Relaxed structures: R-3c Fe2O3(0001) on P6322 BaAl2O4(0001)

1 cell of Fe2O3(0001) on 1 of BaAl2O4(0001), with [11-20] along [11-20]; the film is strained by +3.8% and +3.8% in the plane and −2.2% along its normal. The learned potential PET-MAD placed the film on the substrate, for up to three pairs of terminations. DFT then relaxed up to 6 Å on each side of the interface, with the rest of the substrate held and the rest of the film rigid, and the same atoms of each slab alone.

The interface (10 Al, 5 Ba, 20 Fe and 50 O atoms), relaxed in r2SCAN+rVV10:
85
Lattice="5.1834 0 0 -2.5917 4.489 0 0 0 56" pbc="T T F"
O 2.599 1.495 6.969
Ba 2.587 4.488 7.228
Al 2.592 1.497 8.699
O 3.359 0.008 9.284
O 0.914 1.577 9.275
O 3.496 2.91 9.281
Al -0.001 2.993 9.758
Ba -0.001 0.001 11.498
O 0 2.989 11.499
Al 0 2.993 13.24
O 1.823 0 13.717
O -0.911 1.579 13.717
O 1.68 2.91 13.717
Al 2.592 1.496 14.195
Ba 0 0 15.934
O 2.592 1.496 15.934
Al 2.592 1.496 17.673
O 3.361 0 18.151
O 0.911 1.579 18.151
O -1.68 2.91 18.151
Al 0 2.993 18.628
Ba 0 0 20.367
O 0 2.993 20.367
Al 0 2.993 22.106
O 1.823 0 22.584
O -0.911 1.579 22.584
O 1.68 2.91 22.584
Al 2.592 1.496 23.074
Ba 0 0 24.735
O 2.592 1.497 24.816
Al 2.592 1.497 26.564
O 0.837 1.524 26.978
O -1.691 3.004 26.978
O 0.855 4.453 26.978
Al 0 2.994 27.8
Fe 0 0.001 28.239
O -0.767 1.636 29.097
O 1.56 3.008 29.097
O -0.792 4.338 29.097
Fe 2.592 1.498 29.897
Fe 0 2.994 30.56
O 3.381 0.129 31.323
O 1.012 1.499 31.323
O 3.382 2.866 31.322
Fe 0 0.002 32.086
Fe 2.591 1.498 32.759
O 1.559 0.022 33.531
O 4.386 1.343 33.529
O 1.83 3.131 33.529
Fe 0 2.994 34.307
Fe 0 0.002 34.974
O 0.796 1.653 35.752
O -1.559 2.975 35.752
O 0.762 4.356 35.752
Fe 2.591 1.499 36.547
Fe -0.001 2.995 37.2
O 1.83 0.138 37.996
O 4.15 1.518 37.998
O 1.794 2.839 37.996
Fe 0 0.002 38.773
Fe 2.591 1.498 39.441
O 0.762 1.363 40.218
O -1.796 3.15 40.219
O 1.033 4.472 40.219
Fe 0 2.995 41.014
Fe -0.001 0.002 41.666
O -0.762 1.635 42.462
O 1.559 3.014 42.464
O -0.798 4.336 42.462
Fe 2.592 1.498 43.24
Fe 0 2.994 43.907
O 3.388 0.157 44.685
O 1.033 1.479 44.685
O 3.354 2.859 44.685
Fe -0.001 0.003 45.482
Fe 2.591 1.498 46.043
O 1.6 0.003 46.884
O -0.8 1.387 46.883
O 1.792 3.103 46.886
Fe 0 2.995 47.865
Fe 0 0.002 48.238
O 0.792 1.556 49.047
O -1.641 3.029 49.045
O 0.85 4.401 49.045
Fe 2.592 1.5 49.095

The strained slab of R-3c Fe2O3(0001) alone (20 Fe and 30 O atoms), relaxed in r2SCAN+rVV10:
50
Lattice="5.1834 0 0 -2.5917 4.489 0 0 0 33.6" pbc="T T F"
Fe -0.001 0.003 6.784
O -0.849 1.593 6.815
O 1.637 2.963 6.816
O -0.791 4.432 6.815
Fe 2.591 1.5 7.601
Fe -0.001 2.996 8.04
O 3.411 0.102 8.987
O 0.971 1.489 8.988
O 3.391 2.909 8.987
Fe -0.001 0.003 9.84
Fe 2.591 1.499 10.427
O 1.558 0.023 11.225
O 4.385 1.344 11.223
O 1.829 3.132 11.223
Fe 0 2.995 12.001
Fe -0.001 0.003 12.668
O 0.795 1.654 13.446
O -1.559 2.977 13.447
O 0.761 4.357 13.446
Fe 2.591 1.5 14.241
Fe -0.001 2.996 14.894
O 1.829 0.139 15.69
O 4.15 1.519 15.692
O 1.793 2.84 15.69
Fe 0 0.003 16.467
Fe 2.591 1.499 17.134
O 0.761 1.364 17.912
O -1.796 3.151 17.913
O 1.032 4.473 17.913
Fe -0.001 2.996 18.708
Fe -0.001 0.003 19.36
O -0.763 1.635 20.156
O 1.558 3.015 20.158
O -0.798 4.337 20.156
Fe 2.591 1.499 20.934
Fe -0.001 2.995 21.601
O 3.387 0.158 22.379
O 1.032 1.48 22.379
O 3.353 2.86 22.379
Fe -0.002 0.004 23.176
Fe 2.59 1.499 23.737
O 1.599 0.004 24.578
O -0.801 1.388 24.577
O 1.792 3.104 24.58
Fe -0.001 2.996 25.559
Fe 0 0.003 25.932
O 0.791 1.557 26.741
O -1.642 3.03 26.739
O 0.85 4.402 26.739
Fe 2.591 1.501 26.789

The interface (10 Al, 5 Ba, 20 Fe and 50 O atoms), relaxed in r2SCAN+rVV10:
85
Lattice="5.1834 0 0 -2.5917 4.489 0 0 0 56" pbc="T T F"
Al 2.585 1.495 6.842
O 3.333 0.004 7.06
O 0.919 1.592 7.053
O 3.5 2.888 7.073
Al -0.005 2.991 7.493
O 0.004 2.99 9.242
Ba 2.587 4.488 9.226
Al 0 2.993 10.981
O 1.823 0 11.459
O -0.911 1.579 11.459
O 1.68 2.91 11.459
Al 2.592 1.496 11.936
Ba 0 0 13.675
O 2.592 1.496 13.675
Al 2.592 1.496 15.415
O 3.361 0 15.892
O 0.911 1.579 15.892
O -1.68 2.91 15.892
Al 0 2.993 16.369
Ba 0 0 18.109
O 0 2.993 18.109
Al 0 2.993 19.848
O 1.823 0 20.325
O -0.911 1.579 20.325
O 1.68 2.91 20.325
Al 2.592 1.496 20.803
Ba 5.183 0 22.537
O 2.593 1.496 22.539
Al 2.591 1.496 24.277
O 0.909 1.58 24.747
O 0.767 4.487 24.749
O -1.68 2.91 24.75
Al -0.001 2.992 25.227
Ba 0 0.001 26.944
O 0.001 2.992 26.975
Fe 0 2.993 28.827
O 3.561 0.049 29.215
O 0.853 1.382 29.216
O 3.362 3.06 29.215
Fe 2.592 1.497 30.059
Fe 0 0.001 30.552
O 1.786 0.108 31.43
O 4.198 1.493 31.43
O 1.792 2.891 31.43
Fe 0 2.994 32.231
Fe 2.592 1.497 32.877
O 0.797 1.654 33.653
O -1.56 2.974 33.653
O 0.763 4.354 33.655
Fe 0.001 0.002 34.431
Fe 0 2.994 35.098
O 1.56 0.02 35.876
O 4.386 1.342 35.876
O 1.829 3.131 35.877
Fe 2.591 1.498 36.671
Fe 0 0.001 37.324
O 3.389 0.158 38.12
O 1.032 1.477 38.12
O 3.354 2.858 38.122
Fe 0.001 2.994 38.897
Fe 2.592 1.497 39.565
O -0.763 1.635 40.343
O 1.56 3.013 40.343
O -0.798 4.334 40.343
Fe -0.001 0.002 41.138
Fe 0 2.993 41.791
O 0.763 1.361 42.588
O -1.794 3.15 42.586
O 1.032 4.47 42.586
Fe 2.592 1.498 43.364
Fe 0 0.001 44.031
O 1.829 0.138 44.809
O 4.152 1.516 44.809
O 1.794 2.838 44.809
Fe -0.001 2.993 45.606
Fe 2.592 1.497 46.167
O 0.803 1.608 47.01
O -1.6 2.994 47.007
O 0.8 4.38 47.008
Fe 0 0.002 47.989
Fe 0 2.995 48.362
O -0.793 1.441 49.169
Fe 2.591 1.499 49.219
O 1.741 3.086 49.169
O -0.949 4.457 49.171
